Relaxed structures from a DFT study of these cases:
- an O vacancy with added F near the interface of orthorhombic Hf0.5Zr0.5O2(100) on amorphous SiO2
- an O vacancy near the interface of orthorhombic Hf0.5Zr0.5O2(100) on amorphous SiO2

They can include metastable forms and reference structures, such as a clean host or a free molecule. Learned potentials proposed many of the starting structures, and made any amorphous part.

A periodic cell (FHf25O173Si37Zr25, charge +2, net moment 1 μB), relaxed in r2SCAN:
261
Lattice="11.3069 0 0 0.0483 11.343 0 0 0 25.8547" pbc="T T T"
O 2.816 5.998 0.045
O 11.168 10.274 0.028
O 6.737 1.085 0.142
O 4.711 7.788 0.229
O 9.305 1.894 0.275
O 0.327 6.767 0.27
O 7.159 8.822 0.273
O 2.435 10.859 0.325
O 4.865 4.175 0.402
Zr 9.094 4.128 0.929
Hf 1.051 4.955 0.93
Zr 2.429 1.852 0.957
Zr 4.609 5.929 1.232
Zr 11.313 8.594 1.161
Hf 5.905 2.815 1.333
Hf 3.641 9.534 1.339
Zr 6.862 10.735 1.263
Hf 10.477 0.618 1.418
Hf 8.221 7.419 1.379
O 1.945 8.44 1.739
O 8.812 10.738 1.713
O 4.267 1.596 1.784
O 10.903 3.701 1.828
O 6.547 6.249 1.825
O 7.688 3.345 2.411
O 2.023 3.432 2.441
O 0.956 1.097 2.461
O 9.923 7.943 2.535
O 5.372 10.135 2.467
O 3.206 5.614 2.598
O 8.868 5.641 2.575
O 6.514 1.059 2.728
O 4.177 7.968 2.744
O 11.06 10.241 2.67
O 0.699 6.171 2.9
O 5.297 4.02 3.015
O 7.507 8.678 2.982
O 3.043 10.739 3.008
O 9.801 1.625 3.098
Zr 0.268 2.874 3.617
Zr 7.05 5.136 3.634
Zr 2.413 7.334 3.611
Zr 4.679 0.583 3.67
Zr 9.283 9.712 3.707
Hf 7.979 1.844 4.006
Hf 3.44 4.108 3.991
Hf 10.299 6.329 3.999
Hf 5.693 8.603 4.013
Hf 1.254 10.918 3.986
O 3.5 2.017 4.448
O 10.341 4.268 4.501
O 5.849 6.549 4.484
O 1.27 8.821 4.455
O 8.101 11.124 4.513
O 0.516 1.309 5.032
O 9.588 8.117 5.047
O 5.077 10.369 5.047
O 7.312 3.584 5.051
O 2.775 5.839 5.084
O 1.689 3.585 5.225
O 8.484 5.856 5.228
O 6.171 1.325 5.304
O 3.979 8.102 5.315
O 10.745 10.406 5.257
O 4.692 4.272 5.712
O 0.212 6.554 5.691
O 6.987 8.842 5.699
O 2.494 11.107 5.702
O 9.179 2.039 5.752
Zr 2.326 1.833 6.283
Zr 9.121 4.111 6.295
Zr 4.59 6.361 6.297
Zr 0.091 8.654 6.262
Zr 6.868 10.924 6.297
Hf 10.38 0.651 6.605
Hf 5.883 2.91 6.649
Hf 1.377 5.163 6.646
Hf 8.139 7.448 6.599
Hf 3.67 9.708 6.623
O 6.444 6.265 7.133
O 1.938 8.579 7.12
O 4.154 1.78 7.195
O 10.963 4.012 7.165
O 8.699 10.855 7.164
O 0.838 1.156 7.597
O 9.909 7.987 7.636
O 7.646 3.465 7.719
O 3.153 5.681 7.673
O 5.424 10.257 7.666
O 11.056 10.247 7.829
O 2.014 3.411 7.92
O 8.803 5.715 7.866
O 4.28 8.014 7.911
O 6.552 1.185 7.955
O 0.764 6.304 8.345
O 9.781 1.786 8.415
O 5.282 3.975 8.421
O 7.523 8.577 8.353
O 3.073 10.848 8.38
Zr 0.198 2.891 8.928
Zr 6.966 5.26 8.934
Zr 2.502 7.482 8.878
Zr 9.229 9.777 8.892
Zr 4.763 0.656 8.967
Hf 10.214 6.489 9.183
Hf 1.23 10.875 9.158
Hf 7.944 1.953 9.338
Hf 3.484 4.012 9.314
Hf 5.713 8.713 9.32
O 5.689 6.62 9.735
O 1.222 8.822 9.662
O 10.465 4.435 9.9
O 3.55 1.966 10.025
O 8.294 11.309 9.974
O 0.654 1.258 10.129
O 2.753 5.816 10.211
O 9.593 8.204 10.241
O 5.159 10.478 10.258
O 7.341 3.733 10.411
O 8.451 5.993 10.425
O 10.71 10.45 10.369
O 6.214 1.479 10.61
O 1.657 3.524 10.565
O 3.884 8.204 10.628
O 0.028 6.645 11.019
O 7.007 8.956 10.984
O 9.214 2.261 11.131
O 4.651 4.309 11.067
O 2.251 10.881 11.163
Zr 9.095 4.309 11.524
Hf 1.23 5.222 11.543
Zr 4.437 6.395 11.503
Zr 0.115 8.758 11.461
Zr 2.172 1.589 11.588
Hf 9.976 0.459 11.69
Zr 6.728 10.972 11.694
Hf 8.219 7.573 11.874
Hf 5.98 3.046 12.079
O 6.382 6.335 12.181
O 1.769 8.33 12.343
Hf 3.318 9.544 12.348
O 10.982 4.138 12.547
F 0.295 1.463 12.577
O 8.454 11.142 12.599
O 2.63 5.924 12.83
O 9.868 8.247 12.885
O 3.456 0.976 13.025
O 8.817 5.818 13.025
O 10.949 10.406 12.978
O 6.075 1.254 13.113
O 5.165 10.368 13.112
O 7.546 3.78 13.222
O 1.965 3.354 13.35
O 4.577 7.586 13.297
O 4.639 3.402 13.527
Si 6.106 7.154 13.632
O 7.26 8.24 13.574
Si 4.803 0.489 13.813
Si 0.451 3.826 13.936
Si 10.297 9.342 14.037
Si 7.872 5.114 14.178
O 2.726 9.827 14.242
Si 3.319 3.506 14.388
O 0.77 5.324 14.504
Si 2.274 6.03 14.464
O 6.532 5.939 14.655
O 11.074 2.694 14.785
O 0.262 8.743 14.813
O 3.261 4.947 15.122
O 9.156 9.634 15.136
O 2.38 7.397 15.247
Si 1.823 8.929 15.22
O 4.788 0.662 15.434
O 2.941 2.396 15.499
O 8.784 4.946 15.495
O 0.345 0.288 15.963
Si 11.082 1.785 16.132
Si 4.153 1.824 16.41
O 9.493 7.36 16.433
O 9.526 1.646 16.529
O 5.135 3.121 16.562
Si 9.172 8.951 16.627
O 1.73 9.542 16.73
Si 9.429 5.777 16.756
O 10.834 5.038 17.085
O 0.599 2.651 17.222
Si 0.499 10.505 17.16
O 7.55 3.093 17.392
O 7.749 9.147 17.415
O 10.403 9.694 17.396
Si 6.079 3.576 17.799
O 3.69 1.407 17.907
Si 8.764 2.165 17.854
Si 11.152 3.794 18.092
O 8.642 5.576 18.131
O 6.104 5.156 18.176
O 0.787 11.327 18.524
O 8.197 0.887 18.639
O 9.827 3.062 18.702
Si 7.065 8.923 18.895
Si 7.343 5.82 19.028
O 5.588 2.74 19.092
O 5.452 9.075 19.175
O 0.806 4.286 19.261
O 7.311 7.392 19.307
Si 4.267 1.855 19.379
O 1.333 6.893 19.658
O 7.781 9.962 19.905
Si 8.46 0.052 19.992
Si 0.308 10.927 20.019
O 0.573 9.353 20.146
O 4.704 0.532 20.168
O 10.065 11.196 20.236
Si 1.17 5.419 20.317
O 3.316 2.679 20.419
O 7.485 5.072 20.447
O 3.099 8.733 20.452
Si 1.579 8.201 20.59
Si 4.707 8.809 20.608
O 2.577 5.091 21.019
O 1.036 0.452 21.122
O 7.923 0.937 21.209
O 5.07 4.438 21.219
O 5.228 7.452 21.332
Si 3.577 3.923 21.458
O 0.046 5.511 21.495
Si 4.701 0.157 21.746
Si 6.584 4.641 21.711
O 5.095 9.934 21.715
O 1.135 7.811 22.119
O 7.183 3.274 22.299
O 3.278 0.392 22.419
Si 7.226 1.676 22.425
Si 1.706 0.649 22.557
O 5.747 1.051 22.592
Si 0.382 6.492 22.738
O 6.526 5.8 22.857
Si 5.461 7.018 22.868
O 3.432 3.646 23.06
O 1.418 2.126 23.164
O 4.046 6.583 23.536
O 10.382 6.732 23.648
O 1.528 5.85 23.696
O 1.21 10.914 23.66
O 8.112 1.405 23.765
O 6.033 8.234 23.794
Si 2.532 2.836 24.137
Si 2.712 6.665 24.429
O 2.292 8.236 24.808
O 3.328 1.727 24.992
Si 10.169 6.444 25.242
Si 1.12 11.097 25.244
Si 7.935 1.917 25.259
Si 5.755 8.732 25.286
O 1.881 3.569 25.502
O 10.66 4.785 25.509
O 7.429 3.417 25.623
O 5.16 10.187 25.71
O 0.604 1.224 25.788
O 8.625 5.911 25.808
O 9.675 8 25.835

A periodic cell (FHf25O173Si37Zr25, charge +3), relaxed in r2SCAN:
261
Lattice="11.3069 0 0 0.0483 11.343 0 0 0 25.8547" pbc="T T T"
O 11.183 10.28 0.038
O 6.722 1.088 0.149
O 2.857 6.004 0.095
O 4.926 7.684 0.247
O 9.296 1.899 0.283
O 0.349 6.787 0.296
O 7.262 8.852 0.255
O 2.456 10.945 0.325
O 4.872 4.154 0.377
Zr 9.098 4.115 0.946
Zr 2.388 1.848 0.98
Hf 1.089 4.993 0.988
Hf 3.589 9.368 1.118
Zr 11.303 8.616 1.185
Hf 5.901 2.794 1.33
Zr 4.643 5.87 1.284
Zr 6.833 10.717 1.252
Hf 10.453 0.62 1.422
Hf 8.224 7.405 1.39
O 8.792 10.749 1.731
O 4.237 1.616 1.77
O 10.912 3.702 1.828
O 6.591 6.208 1.842
O 1.879 8.463 1.852
O 7.669 3.335 2.416
O 2.014 3.411 2.447
O 5.321 10.099 2.399
O 0.926 1.097 2.454
O 9.905 7.94 2.542
O 3.147 5.596 2.597
O 8.885 5.62 2.585
O 6.472 1.044 2.73
O 4.16 7.926 2.684
O 11.036 10.243 2.68
O 0.681 6.155 2.918
O 5.269 4.074 2.976
O 7.483 8.672 2.971
O 3.009 10.731 2.978
O 9.779 1.633 3.1
Zr 4.606 0.532 3.617
Zr 0.24 2.866 3.626
Zr 7.053 5.132 3.643
Zr 2.415 7.341 3.622
Zr 9.259 9.713 3.709
Hf 7.944 1.83 4.006
Hf 3.423 4.101 3.994
Hf 10.289 6.326 4.012
Hf 5.657 8.603 3.971
Hf 1.256 10.899 3.971
O 3.495 2.011 4.446
O 10.329 4.266 4.516
O 5.825 6.548 4.47
O 1.251 8.817 4.486
O 8.081 11.119 4.517
O 0.509 1.295 5.027
O 5.061 10.357 5.031
O 7.293 3.574 5.051
O 2.761 5.828 5.091
O 9.566 8.113 5.051
O 1.671 3.579 5.228
O 8.463 5.852 5.236
O 6.164 1.317 5.32
O 3.947 8.098 5.289
O 10.714 10.403 5.261
O 9.169 2.041 5.747
O 4.685 4.271 5.706
O 0.195 6.554 5.705
O 6.957 8.834 5.687
O 2.492 11.105 5.694
Zr 2.321 1.827 6.271
Zr 9.104 4.107 6.297
Zr 4.578 6.357 6.281
Zr 0.067 8.658 6.261
Zr 6.843 10.915 6.287
Hf 10.363 0.651 6.59
Hf 5.873 2.902 6.644
Hf 1.367 5.163 6.644
Hf 8.111 7.452 6.595
Hf 3.657 9.705 6.62
O 6.425 6.266 7.136
O 1.921 8.592 7.133
O 4.139 1.79 7.209
O 10.944 4.028 7.181
O 8.674 10.867 7.162
O 0.821 1.163 7.593
O 9.878 7.996 7.639
O 7.632 3.465 7.718
O 3.142 5.686 7.67
O 5.406 10.26 7.689
O 11.032 10.248 7.829
O 2.005 3.416 7.916
O 8.788 5.716 7.879
O 4.263 8.019 7.917
O 6.529 1.187 7.965
O 0.754 6.324 8.348
O 9.768 1.8 8.413
O 5.28 3.989 8.423
O 7.492 8.585 8.36
O 3.056 10.864 8.361
Zr 0.19 2.903 8.916
Zr 6.946 5.27 8.937
Zr 2.483 7.481 8.869
Zr 9.198 9.789 8.882
Zr 4.745 0.654 8.965
Hf 1.209 10.907 9.129
Hf 10.194 6.522 9.181
Hf 7.929 1.958 9.324
Hf 3.484 4.022 9.303
Hf 5.689 8.715 9.339
O 1.229 8.85 9.681
O 5.678 6.641 9.755
O 3.555 1.973 10.023
O 10.552 4.492 9.962
O 8.258 11.307 9.972
O 0.625 1.281 10.133
O 2.756 5.819 10.201
O 9.566 8.229 10.241
O 5.066 10.48 10.334
O 7.344 3.736 10.408
O 8.461 5.991 10.429
O 10.689 10.473 10.362
O 1.67 3.509 10.541
O 6.212 1.48 10.614
O 3.872 8.22 10.668
O 0.05 6.736 11.004
O 6.98 8.963 11.004
O 9.229 2.275 11.112
O 4.644 4.309 11.08
O 2.217 10.938 11.076
Zr 0.078 8.809 11.448
Zr 9.093 4.312 11.531
Hf 1.159 5.218 11.454
Zr 4.409 6.38 11.542
Zr 2.166 1.626 11.565
Hf 9.991 0.49 11.692
Zr 6.75 10.98 11.697
Hf 8.182 7.557 11.883
Hf 5.993 3.038 12.07
O 6.382 6.272 12.186
Hf 3.397 9.715 12.194
O 1.825 8.48 12.336
F 0.304 1.462 12.583
O 10.998 4.182 12.572
O 8.471 11.16 12.604
O 2.485 5.957 12.796
O 9.835 8.259 12.864
O 3.458 0.799 12.95
O 8.827 5.801 13.027
O 10.941 10.399 12.976
O 6.081 1.228 13.106
O 7.588 3.737 13.22
O 5.21 10.314 13.156
O 1.967 3.324 13.346
O 4.568 7.418 13.378
O 4.61 3.283 13.493
O 7.238 8.163 13.598
Si 6.111 7.043 13.667
Si 4.819 0.457 13.811
Si 0.464 3.825 13.954
Si 10.262 9.336 14.029
O 2.647 9.785 14.126
Si 7.928 5.059 14.196
Si 3.319 3.492 14.376
Si 2.263 6.019 14.454
O 0.801 5.263 14.627
O 6.574 5.841 14.682
O 11.04 2.692 14.76
O 0.231 8.705 14.779
O 3.34 4.968 15.026
O 9.131 9.625 15.133
O 2.362 7.387 15.244
Si 1.787 8.9 15.181
O 4.747 0.65 15.423
O 2.925 2.409 15.505
O 8.871 4.919 15.492
O 0.336 0.319 15.911
Si 11.065 1.81 16.123
Si 4.131 1.817 16.416
O 9.503 7.36 16.442
O 9.518 1.648 16.536
O 5.129 3.098 16.568
Si 9.177 8.95 16.632
O 1.737 9.592 16.654
Si 9.452 5.777 16.773
Si 0.5 10.552 17.115
O 0.585 2.684 17.205
O 10.855 5.08 17.17
O 7.539 3.07 17.413
O 7.765 9.143 17.434
O 10.424 9.712 17.357
Si 6.065 3.543 17.818
O 3.659 1.389 17.905
Si 8.764 2.155 17.871
Si 11.156 3.798 18.131
O 8.599 5.559 18.101
O 6.073 5.12 18.211
O 0.726 0.073 18.457
O 8.223 0.864 18.656
O 9.825 3.057 18.715
Si 7.082 8.91 18.916
Si 7.325 5.798 19.032
O 5.573 2.683 19.095
O 5.473 9.075 19.201
O 0.79 4.248 19.337
O 7.307 7.371 19.307
Si 4.237 1.823 19.384
O 1.302 6.87 19.638
O 0.657 9.376 19.916
O 7.823 9.933 19.923
Si 8.504 0.025 20.003
Si 0.351 10.945 19.951
O 4.64 0.491 20.175
O 10.114 11.173 20.237
Si 1.212 5.413 20.342
O 3.296 2.666 20.421
O 3.115 8.674 20.445
O 7.501 5.058 20.452
Si 1.567 8.214 20.508
Si 4.717 8.782 20.624
O 2.68 5.139 20.933
O 1.108 0.398 21.093
O 7.981 0.901 21.231
O 5.115 4.344 21.239
O 5.256 7.429 21.347
Si 3.592 3.925 21.431
O 0.195 5.502 21.611
Si 6.619 4.604 21.723
O 5.076 9.911 21.74
Si 4.7 0.139 21.758
O 0.997 7.964 22.018
O 7.256 3.251 22.304
Si 7.26 1.651 22.423
O 3.303 0.406 22.484
Si 1.72 0.623 22.551
O 5.769 1.049 22.556
Si 0.426 6.629 22.753
O 6.531 5.755 22.871
Si 5.512 7.013 22.887
O 3.352 3.711 23.034
O 1.407 2.097 23.166
O 4.111 6.696 23.634
O 10.389 6.753 23.644
O 1.202 10.904 23.656
O 8.112 1.369 23.784
O 1.605 6.244 23.784
O 6.193 8.211 23.765
Si 2.493 2.874 24.111
Si 2.821 6.939 24.589
O 3.356 1.819 24.992
Si 10.195 6.441 25.227
O 2.64 8.446 25.178
Si 1.122 11.108 25.237
Si 7.926 1.912 25.262
Si 5.876 8.687 25.251
O 1.841 3.595 25.482
O 10.698 4.804 25.527
O 7.43 3.416 25.629
O 5.202 10.117 25.635
O 0.59 1.237 25.773
O 8.656 5.898 25.811
O 9.696 7.981 25.841

A periodic cell (FHf25O173Si37Zr25, net moment 1 μB), relaxed in r2SCAN:
261
Lattice="11.3069 0 0 0.0483 11.343 0 0 0 25.8547" pbc="T T T"
O 9.688 7.995 0.006
O 11.186 10.275 0.032
O 6.734 1.07 0.156
O 2.879 6.01 0.157
O 4.95 7.651 0.221
O 7.268 8.844 0.247
O 9.309 1.89 0.29
O 0.348 6.786 0.312
O 4.875 4.115 0.398
O 2.445 10.921 0.37
Zr 9.115 4.128 0.949
Zr 2.422 1.846 0.956
Hf 1.097 4.98 0.951
Hf 3.559 9.301 1.053
Zr 11.296 8.611 1.191
Zr 4.647 5.84 1.294
Zr 6.836 10.696 1.273
Hf 10.467 0.615 1.44
Hf 5.912 2.781 1.36
Hf 8.232 7.403 1.398
O 8.801 10.745 1.737
O 4.254 1.595 1.772
O 10.92 3.691 1.828
O 6.601 6.195 1.849
O 1.867 8.444 1.871
O 7.692 3.322 2.429
O 2.029 3.416 2.437
O 5.316 10.089 2.397
O 0.94 1.095 2.468
O 8.9 5.613 2.579
O 4.166 7.917 2.648
O 9.913 7.931 2.558
O 6.486 1.025 2.741
O 3.204 5.589 2.658
O 11.042 10.24 2.685
O 0.702 6.129 2.93
O 5.289 4.034 2.998
O 7.484 8.684 2.956
O 3.009 10.726 3.03
O 9.792 1.62 3.114
Zr 4.597 0.514 3.62
Zr 0.265 2.859 3.623
Zr 7.064 5.12 3.65
Zr 2.429 7.335 3.618
Zr 9.274 9.704 3.724
Hf 7.952 1.816 4.022
Hf 3.428 4.084 4.018
Hf 10.31 6.307 4.015
Hf 5.651 8.597 3.955
Hf 1.257 10.894 3.988
O 3.487 1.992 4.447
O 10.332 4.242 4.512
O 5.824 6.537 4.458
O 1.239 8.8 4.487
O 8.09 11.102 4.521
O 5.065 10.343 5.029
O 0.508 1.294 5.057
O 7.298 3.56 5.06
O 2.753 5.819 5.123
O 9.574 8.099 5.054
O 1.679 3.564 5.229
O 8.472 5.834 5.215
O 3.943 8.087 5.249
O 6.187 1.299 5.328
O 10.713 10.396 5.274
O 4.689 4.257 5.708
O 0.181 6.523 5.719
O 6.965 8.816 5.665
O 2.465 11.086 5.721
O 9.168 2.013 5.766
Zr 2.309 1.813 6.299
Zr 9.117 4.084 6.303
Zr 4.571 6.353 6.28
Zr 0.086 8.642 6.271
Zr 6.856 10.895 6.29
Hf 10.38 0.643 6.634
Hf 8.123 7.43 6.582
Hf 3.647 9.684 6.61
Hf 5.863 2.884 6.655
Hf 1.366 5.138 6.665
O 4.156 1.729 7.146
O 6.431 6.238 7.098
O 1.94 8.526 7.106
O 10.951 3.973 7.172
O 8.689 10.841 7.178
O 9.896 7.963 7.639
O 0.837 1.149 7.659
O 7.629 3.438 7.723
O 3.149 5.664 7.699
O 5.405 10.234 7.653
O 8.779 5.699 7.837
O 11.066 10.225 7.828
O 2 3.404 7.924
O 4.287 7.984 7.859
O 6.542 1.158 7.98
O 7.516 8.572 8.32
O 9.759 1.757 8.444
O 5.242 3.964 8.41
O 0.752 6.262 8.355
O 3.051 10.803 8.361
Zr 6.934 5.234 8.908
Zr 2.512 7.446 8.879
Zr 9.245 9.725 8.862
Zr 4.73 0.642 8.952
Zr 0.192 2.887 8.985
Hf 10.205 6.424 9.177
Hf 1.229 10.869 9.209
Hf 7.918 1.95 9.345
Hf 5.702 8.713 9.286
Hf 3.428 4.043 9.35
O 1.201 8.773 9.634
O 5.695 6.623 9.684
O 10.278 4.362 9.82
O 3.502 1.974 9.869
O 8.336 11.3 10.018
O 0.56 1.243 10.237
O 9.602 8.155 10.229
O 2.74 5.851 10.268
O 10.703 10.365 10.343
O 5.144 10.463 10.263
O 7.292 3.712 10.41
O 8.395 5.996 10.402
O 6.173 1.462 10.642
O 1.578 3.611 10.594
O 3.897 8.214 10.554
O 7.015 8.96 10.942
O 11.303 6.565 11.023
O 4.674 4.317 11.054
O 2.277 10.785 11.1
O 9.14 2.222 11.184
Zr 0.153 8.682 11.438
Zr 2.26 1.606 11.544
Zr 9.015 4.304 11.493
Zr 4.466 6.42 11.464
Hf 9.857 0.378 11.586
Zr 6.685 10.964 11.698
Hf 1.258 5.298 11.809
Hf 8.237 7.586 11.837
Hf 5.889 3.05 12.119
O 6.403 6.394 12.166
O 1.828 8.206 12.301
Hf 3.345 9.52 12.304
O 10.878 3.977 12.47
O 8.417 11.073 12.619
F 0.194 1.558 12.801
O 2.998 5.816 12.85
O 9.883 8.273 12.865
O 10.96 10.449 12.933
O 8.804 5.832 13.001
O 3.439 0.934 13.054
O 5.17 10.372 13.12
O 6.059 1.267 13.159
O 7.457 3.83 13.233
O 4.621 7.739 13.211
O 1.913 3.261 13.319
Si 0.303 3.056 13.523
O 7.3 8.307 13.543
O 4.555 3.435 13.615
Si 6.119 7.254 13.585
Si 4.787 0.483 13.83
O 0.787 5.742 13.798
Si 10.317 9.379 13.996
Si 7.829 5.173 14.15
O 2.703 9.856 14.18
Si 2.258 6.101 14.336
Si 3.197 3.51 14.433
O 6.508 6.039 14.633
O 0.281 8.784 14.786
O 11.025 2.744 14.93
O 9.192 9.665 15.126
O 2.903 4.891 15.208
O 2.464 7.431 15.199
Si 1.851 8.936 15.171
O 4.775 0.65 15.459
O 2.872 2.345 15.515
O 8.723 4.988 15.482
O 0.369 0.319 15.976
Si 11.07 1.784 16.243
Si 4.113 1.815 16.406
O 9.516 7.381 16.422
O 9.519 1.584 16.635
O 5.06 3.144 16.555
Si 9.207 8.972 16.608
Si 9.417 5.795 16.718
O 1.77 9.549 16.692
O 10.814 5.04 17.063
Si 0.547 10.505 17.142
O 0.556 2.652 17.347
O 7.503 3.096 17.33
O 7.783 9.162 17.414
O 10.444 9.707 17.384
Si 6.039 3.592 17.763
O 3.682 1.391 17.914
Si 8.699 2.192 17.886
Si 11.089 3.842 18.137
O 6.088 5.171 18.149
O 8.627 5.599 18.098
O 0.816 0 18.494
O 8.072 0.966 18.711
O 9.738 3.127 18.72
Si 7.082 8.929 18.889
Si 7.333 5.824 19.001
O 5.571 2.76 19.066
O 5.472 9.087 19.19
O 0.681 4.355 19.345
O 7.307 7.394 19.296
Si 4.268 1.855 19.374
O 1.311 6.923 19.697
O 7.82 9.956 19.897
Si 8.454 0.067 19.994
Si 0.327 10.964 19.974
O 0.563 9.386 20.069
O 10.081 11.274 20.099
O 4.741 0.547 20.169
O 3.302 2.666 20.411
O 7.477 5.065 20.413
Si 1.181 5.459 20.381
O 3.099 8.765 20.433
Si 1.566 8.259 20.583
Si 4.708 8.812 20.62
O 2.643 5.109 20.938
O 1.014 0.451 21.13
O 5.09 4.372 21.21
O 7.972 0.856 21.292
O 5.205 7.449 21.347
Si 3.58 3.917 21.444
Si 4.707 0.168 21.748
Si 6.596 4.619 21.692
O 0.187 5.549 21.66
O 5.101 9.944 21.719
O 1.08 7.964 22.106
O 7.235 3.256 22.252
O 3.271 0.408 22.385
Si 7.245 1.663 22.448
Si 1.701 0.66 22.563
O 5.749 1.07 22.592
O 6.521 5.773 22.829
Si 0.461 6.64 22.834
Si 5.479 7.018 22.89
O 3.391 3.681 23.041
O 1.408 2.144 23.144
O 4.102 6.67 23.648
O 10.408 6.786 23.685
O 6.184 8.217 23.745
O 1.22 10.934 23.671
O 8.111 1.41 23.794
O 1.625 6.211 23.852
Si 2.516 2.857 24.136
Si 2.838 6.944 24.66
O 3.31 1.733 24.964
O 2.673 8.476 25.148
Si 5.886 8.679 25.248
Si 7.933 1.911 25.293
Si 10.196 6.451 25.273
Si 1.137 11.107 25.261
O 1.875 3.591 25.487
O 10.691 4.803 25.523
O 7.438 3.413 25.643
O 5.212 10.106 25.624
O 0.592 1.232 25.788
O 8.645 5.906 25.812
